Relaxed crystal structures

Hf3ZrO8 (P-1), relaxed in r2SCAN:
{"group": "P-1", "cell": {"a": 5.124, "b": 5.304, "c": 10.385, "alpha": 89.94, "beta": 89.92, "gamma": 80.54}, "sites": [["Hf", "2i", 0.2232, 0.2082, 0.4791], ["Hf", "2i", 0.2236, 0.2084, 0.9794], ["Hf", "2i", 0.2244, 0.7089, 0.7712], ["Zr", "2i", 0.224, 0.7088, 0.2711], ["O", "2i", 0.0497, 0.9791, 0.1281], ["O", "2i", 0.0504, 0.4769, 0.1206], ["O", "2i", 0.0526, 0.9777, 0.6284], ["O", "2i", 0.0536, 0.4797, 0.6207], ["O", "2i", 0.4289, 0.3458, 0.8335], ["O", "2i", 0.4303, 0.342, 0.3333], ["O", "2i", 0.4306, 0.844, 0.4175], ["O", "2i", 0.4314, 0.8451, 0.9164]]}
